Relaxed structures from a DFT study of NbCl5 adsorbed on α-quartz SiO2(0001) with 9.7 geminal silanols per nm²

They can include metastable forms and reference structures, such as a clean host or a free molecule. Learned potentials proposed many of the starting structures, and made any amorphous part.

A slab (Cl5H28NbO84Si35), relaxed in r2SCAN+rVV10 with the first 56 atoms held:
153
Lattice="12.8783 0 0 -6.4392 11.153 0 0 0 30" pbc="T T F"
O 4.898 0.035 5
H 0.004 0.703 5.009
O 0.299 1.628 5
H 8.283 2.296 5.009
O 8.578 3.221 5
H 3.683 3.89 5.009
O 3.978 4.815 5
H -0.916 5.483 5.009
O -0.621 6.408 5
H 7.363 7.076 5.009
O 7.658 8.001 5
H 2.764 8.669 5.009
O 3.058 9.595 5
H -1.836 10.263 5.009
H 6.634 0.006 5.192
H 2.035 1.599 5.192
H 10.314 3.192 5.192
H 5.714 4.786 5.192
H 1.115 6.379 5.192
H -3.485 7.972 5.192
H 4.794 9.565 5.192
O 7.541 0.274 5.441
O 2.942 1.867 5.441
O -1.658 3.46 5.441
O 6.621 5.053 5.441
O 2.022 6.647 5.441
O -2.578 8.24 5.441
O 5.701 9.833 5.441
Si 4.106 0.968 6.098
Si -0.493 2.562 6.098
Si 7.786 4.155 6.098
Si 3.187 5.748 6.098
Si -1.413 7.341 6.098
Si 6.866 8.935 6.098
Si 2.267 10.528 6.098
O 9.677 0.513 6.697
O 5.077 2.107 6.697
O 0.478 3.7 6.697
O 8.757 5.293 6.697
O 4.157 6.887 6.697
O -0.442 8.48 6.697
O -5.042 10.073 6.697
O -0.869 1.538 7.291
O 7.41 3.131 7.291
O 2.81 4.724 7.291
O -1.789 6.317 7.291
O 6.49 7.911 7.291
O 1.891 9.504 7.291
O -2.709 11.097 7.291
Si 10.744 0.739 7.89
Si 6.144 2.333 7.89
Si 1.545 3.926 7.89
Si -3.054 5.519 7.89
Si 5.224 7.113 7.89
Si 0.625 8.706 7.89
Si -3.974 10.299 7.89
O 6.589 0.911 8.503
O 2.028 2.507 8.478
O 10.293 4.097 8.483
O 5.709 5.698 8.487
O 1.102 7.283 8.47
O -3.496 8.882 8.488
O 4.778 10.47 8.479
O 10.066 1.571 9.096
O 5.466 3.172 9.093
O 0.872 4.761 9.097
O 9.146 6.354 9.095
O 4.538 7.945 9.092
O -0.051 9.539 9.102
O -4.652 11.136 9.096
Si 1.757 1.48 9.695
Si 10.023 3.066 9.697
Si 5.431 4.664 9.697
Si 0.835 6.26 9.69
Si -3.763 7.847 9.7
Si 4.498 9.44 9.691
Si -0.102 11.03 9.72
O 4.895 0.059 10.434
O 0.306 1.708 10.365
O 8.566 3.265 10.367
O 3.975 4.879 10.36
O -0.616 6.473 10.361
O 7.663 8.064 10.374
O 3.049 9.655 10.366
O 7.494 0.127 10.823
O 2.901 1.712 10.812
O -1.716 3.308 10.817
O 6.566 4.888 10.826
O 1.981 6.513 10.802
O -2.622 8.075 10.822
O 5.64 9.672 10.811
Si 4.164 1.013 11.523
Si -0.403 2.647 11.475
Si 7.861 4.195 11.487
Si 3.276 5.827 11.467
Si -1.323 7.393 11.488
Si 6.935 8.993 11.476
Si 2.356 10.598 11.483
O 9.874 0.534 11.985
O 5.234 2.092 12.05
O 0.645 3.767 11.971
O 8.937 5.283 11.995
O 4.354 6.909 11.98
O -0.257 8.484 12.007
O -4.896 10.114 11.992
O 3.651 0.208 12.836
O -0.831 1.799 12.782
O 7.419 3.355 12.793
O 2.818 4.995 12.773
O -1.757 6.516 12.774
O 6.511 8.161 12.793
O 1.911 9.763 12.793
Si 10.82 0.866 13.263
Si 6.174 2.465 13.319
Si 1.556 4.118 13.267
Si -3.002 5.614 13.273
Si 5.263 7.252 13.282
Si 0.668 8.854 13.288
Si -3.91 10.29 13.26
O -3.043 9.025 13.748
O 5.166 10.741 13.884
O 6.917 1.224 14.039
O 2.274 2.84 13.964
O -2.252 4.36 13.966
O 6.008 6.003 13.985
O 1.421 7.607 13.994
H -3.455 8.204 14.096
H 6.506 0.36 14.241
H 10.222 3.503 14.2
H 5.6 5.137 14.19
H 1 6.75 14.206
H 4.734 9.902 14.15
H 8.953 1.516 14.324
O 9.908 1.705 14.328
H 4.323 3.188 14.349
O 5.272 3.397 14.317
H -0.313 4.788 14.294
O 0.64 4.992 14.298
H 8.023 6.349 14.314
O 8.983 6.51 14.31
H 3.384 7.962 14.283
O 4.34 8.151 14.288
H -1.198 9.537 14.3
O -0.248 9.748 14.305
H -5.891 10.789 14.253
O -4.933 10.749 14.502
H 1.805 2.399 14.691
Cl 3.712 0.819 16.135
Cl 0.51 1.789 16.342
Cl -3.618 8.906 16.837
Cl 6.141 9.798 16.798
Nb -4.724 10.938 16.804
Cl 1.874 0.215 19.013

A slab (Cl5H28NbO84Si35), relaxed in r2SCAN+rVV10 with the first 56 atoms held:
153
Lattice="12.8783 0 0 -6.4392 11.153 0 0 0 30" pbc="T T F"
O 4.898 0.035 5
H 0.004 0.703 5.009
O 0.299 1.628 5
H 8.283 2.296 5.009
O 8.578 3.221 5
H 3.683 3.89 5.009
O 3.978 4.815 5
H -0.916 5.483 5.009
O -0.621 6.408 5
H 7.363 7.076 5.009
O 7.658 8.001 5
H 2.764 8.669 5.009
O 3.058 9.595 5
H -1.836 10.263 5.009
H 6.634 0.006 5.192
H 2.035 1.599 5.192
H 10.314 3.192 5.192
H 5.714 4.786 5.192
H 1.115 6.379 5.192
H -3.485 7.972 5.192
H 4.794 9.565 5.192
O 7.541 0.274 5.441
O 2.942 1.867 5.441
O -1.658 3.46 5.441
O 6.621 5.053 5.441
O 2.022 6.647 5.441
O -2.578 8.24 5.441
O 5.701 9.833 5.441
Si 4.106 0.968 6.098
Si -0.493 2.562 6.098
Si 7.786 4.155 6.098
Si 3.187 5.748 6.098
Si -1.413 7.341 6.098
Si 6.866 8.935 6.098
Si 2.267 10.528 6.098
O 9.677 0.513 6.697
O 5.077 2.107 6.697
O 0.478 3.7 6.697
O 8.757 5.293 6.697
O 4.157 6.887 6.697
O -0.442 8.48 6.697
O -5.042 10.073 6.697
O -0.869 1.538 7.291
O 7.41 3.131 7.291
O 2.81 4.724 7.291
O -1.789 6.317 7.291
O 6.49 7.911 7.291
O 1.891 9.504 7.291
O -2.709 11.097 7.291
Si 10.744 0.739 7.89
Si 6.144 2.333 7.89
Si 1.545 3.926 7.89
Si -3.054 5.519 7.89
Si 5.224 7.113 7.89
Si 0.625 8.706 7.89
Si -3.974 10.299 7.89
O 6.589 0.911 8.503
O 2.027 2.506 8.478
O 10.294 4.098 8.484
O 5.709 5.698 8.487
O 1.103 7.284 8.471
O -3.495 8.882 8.488
O 4.778 10.47 8.479
O 10.066 1.571 9.096
O 5.466 3.172 9.093
O 0.871 4.761 9.097
O 9.145 6.354 9.095
O 4.538 7.944 9.092
O -0.051 9.539 9.101
O -4.652 11.136 9.096
Si 1.756 1.48 9.695
Si 10.022 3.066 9.698
Si 5.43 4.664 9.696
Si 0.834 6.26 9.69
Si -3.764 7.847 9.699
Si 4.497 9.44 9.69
Si -0.103 11.03 9.72
O 4.894 0.06 10.433
O 0.305 1.707 10.364
O 8.565 3.265 10.365
O 3.973 4.879 10.357
O -0.619 6.474 10.358
O 7.66 8.064 10.371
O 3.046 9.655 10.364
O 7.492 0.126 10.825
O 2.9 1.712 10.813
O -1.717 3.306 10.819
O 6.564 4.887 10.827
O 1.978 6.511 10.805
O -2.625 8.074 10.823
O 5.638 9.672 10.812
Si 4.163 1.012 11.523
Si -0.404 2.644 11.476
Si 7.86 4.194 11.486
Si 3.275 5.825 11.466
Si -1.325 7.391 11.488
Si 6.933 8.992 11.475
Si 2.354 10.597 11.483
O 9.873 0.531 11.986
O 0.645 3.764 11.973
O 8.935 5.282 11.994
O 4.353 6.907 11.979
O -0.258 8.482 12.008
O -4.897 10.112 11.99
O 5.232 2.091 12.051
O 3.65 0.205 12.834
O -0.831 1.796 12.782
O 7.418 3.353 12.792
O 2.82 4.99 12.772
O -1.757 6.512 12.773
O 6.511 8.157 12.791
O 1.911 9.76 12.792
Si 10.821 0.862 13.263
Si 6.174 2.462 13.318
Si 1.558 4.114 13.267
Si -3.002 5.611 13.272
Si 5.263 7.248 13.28
Si 0.668 8.851 13.288
Si -3.911 10.287 13.259
O -3.043 9.021 13.745
O 5.168 10.736 13.882
O 6.918 1.221 14.036
O 2.277 2.837 13.965
O -2.252 4.356 13.964
O 6.009 5.998 13.981
O 1.421 7.603 13.991
H -3.455 8.2 14.094
H 4.736 9.898 14.149
H 6.507 0.357 14.241
H 10.222 3.498 14.199
H 5.602 5.133 14.188
H 1.001 6.746 14.205
H 8.955 1.51 14.327
O 9.91 1.699 14.33
H 4.324 3.186 14.349
O 5.274 3.394 14.319
H -0.31 4.784 14.296
O 0.642 4.988 14.3
H 8.024 6.345 14.314
O 8.984 6.506 14.31
H 3.386 7.957 14.283
O 4.341 8.146 14.288
H -1.197 9.534 14.301
O -0.246 9.744 14.307
H -5.891 10.782 14.253
O -4.934 10.744 14.502
H 1.809 2.394 14.692
Cl 3.717 0.806 16.132
Cl 0.52 1.787 16.346
Cl -3.624 8.894 16.831
Cl 6.138 9.801 16.799
Nb -4.722 10.931 16.802
Cl 1.882 0.202 19.012

A slab (Cl5H28NbO84Si35), relaxed in r2SCAN+rVV10 with the first 56 atoms held:
153
Lattice="12.8783 0 0 -6.4392 11.153 0 0 0 30" pbc="T T F"
O 4.898 0.035 5
H 0.004 0.703 5.009
O 0.299 1.628 5
H 8.283 2.296 5.009
O 8.578 3.221 5
H 3.683 3.89 5.009
O 3.978 4.815 5
H -0.916 5.483 5.009
O -0.621 6.408 5
H 7.363 7.076 5.009
O 7.658 8.001 5
H 2.764 8.669 5.009
O 3.058 9.595 5
H -1.836 10.263 5.009
H 6.634 0.006 5.192
H 2.035 1.599 5.192
H 10.314 3.192 5.192
H 5.714 4.786 5.192
H 1.115 6.379 5.192
H -3.485 7.972 5.192
H 4.794 9.565 5.192
O 7.541 0.274 5.441
O 2.942 1.867 5.441
O -1.658 3.46 5.441
O 6.621 5.053 5.441
O 2.022 6.647 5.441
O -2.578 8.24 5.441
O 5.701 9.833 5.441
Si 4.106 0.968 6.098
Si -0.493 2.562 6.098
Si 7.786 4.155 6.098
Si 3.187 5.748 6.098
Si -1.413 7.341 6.098
Si 6.866 8.935 6.098
Si 2.267 10.528 6.098
O 9.677 0.513 6.697
O 5.077 2.107 6.697
O 0.478 3.7 6.697
O 8.757 5.293 6.697
O 4.157 6.887 6.697
O -0.442 8.48 6.697
O -5.042 10.073 6.697
O -0.869 1.538 7.291
O 7.41 3.131 7.291
O 2.81 4.724 7.291
O -1.789 6.317 7.291
O 6.49 7.911 7.291
O 1.891 9.504 7.291
O -2.709 11.097 7.291
Si 10.744 0.739 7.89
Si 6.144 2.333 7.89
Si 1.545 3.926 7.89
Si -3.054 5.519 7.89
Si 5.224 7.113 7.89
Si 0.625 8.706 7.89
Si -3.974 10.299 7.89
O 6.615 0.914 8.488
O 2.018 2.507 8.488
O 10.296 4.099 8.487
O 5.696 5.693 8.484
O 1.097 7.285 8.483
O -3.501 8.88 8.485
O 4.777 10.469 8.478
O 10.07 1.569 9.097
O 5.463 3.168 9.094
O 0.865 4.761 9.095
O 9.146 6.356 9.094
O 4.547 7.947 9.097
O -0.052 9.541 9.096
O -4.651 11.135 9.096
Si 1.75 1.476 9.703
Si 10.026 3.064 9.698
Si 5.427 4.662 9.698
Si 0.827 6.255 9.698
Si -3.769 7.849 9.7
Si 4.509 9.444 9.697
Si -0.09 11.035 9.702
O 4.899 0.089 10.383
O 0.3 1.685 10.382
O 8.566 3.256 10.362
O 3.979 4.874 10.381
O -0.624 6.465 10.375
O 7.659 8.059 10.381
O 3.06 9.654 10.378
O 7.493 0.119 10.82
O 2.895 1.712 10.82
O -1.713 3.301 10.821
O 6.576 4.897 10.812
O 1.97 6.494 10.815
O -2.625 8.088 10.817
O 5.656 9.689 10.809
Si 4.192 1.033 11.491
Si -0.412 2.626 11.49
Si 7.872 4.205 11.471
Si 3.267 5.817 11.485
Si -1.328 7.408 11.486
Si 6.951 9.011 11.481
Si 2.352 10.594 11.488
O 9.857 0.537 11.997
O 5.262 2.127 11.996
O 0.653 3.726 11.993
O 8.965 5.288 11.951
O 4.331 6.921 11.986
O -0.258 8.5 11.994
O -4.858 10.104 11.988
O 3.739 0.208 12.806
O -0.861 1.798 12.805
O 7.425 3.391 12.793
O 2.817 4.99 12.799
O -1.782 6.577 12.797
O 6.492 8.189 12.796
O 1.903 9.764 12.801
Si 10.767 0.895 13.292
Si 6.172 2.493 13.288
Si 1.567 4.085 13.286
Si -3.033 5.664 13.261
Si 5.249 7.272 13.275
Si 0.653 8.859 13.288
Si -3.95 10.454 13.287
O 6.023 6.01 13.936
O 6.908 1.248 14.011
O 2.309 2.833 13.994
O -2.293 4.437 14.008
O 1.392 7.61 14.001
O -3.209 9.197 13.988
O 5.069 10.796 14.002
H 7.903 6.396 14.066
H 6.501 0.377 14.195
H 1.898 1.968 14.19
H 10.171 3.577 14.218
H 5.613 5.15 14.165
O 8.855 6.553 14.218
H 0.982 6.743 14.193
H -3.639 8.344 14.19
H 4.658 9.933 14.204
O 1.564 0.191 14.3
H 8.889 1.598 14.296
O 9.844 1.791 14.303
H 4.297 3.211 14.289
O 5.251 3.406 14.285
H -0.308 4.789 14.297
O 0.646 4.983 14.296
H 3.376 7.941 14.307
O 4.33 8.139 14.31
H -1.221 9.56 14.297
O -0.269 9.762 14.293
H -5.829 11.147 14.294
Cl 7.968 4.147 16.364
Cl 7.229 8.239 16.474
Cl 5.297 5.755 17.198
Nb 7.581 6.163 17.377
Cl -3.012 6.575 17.405
Cl 7.489 6.085 19.63
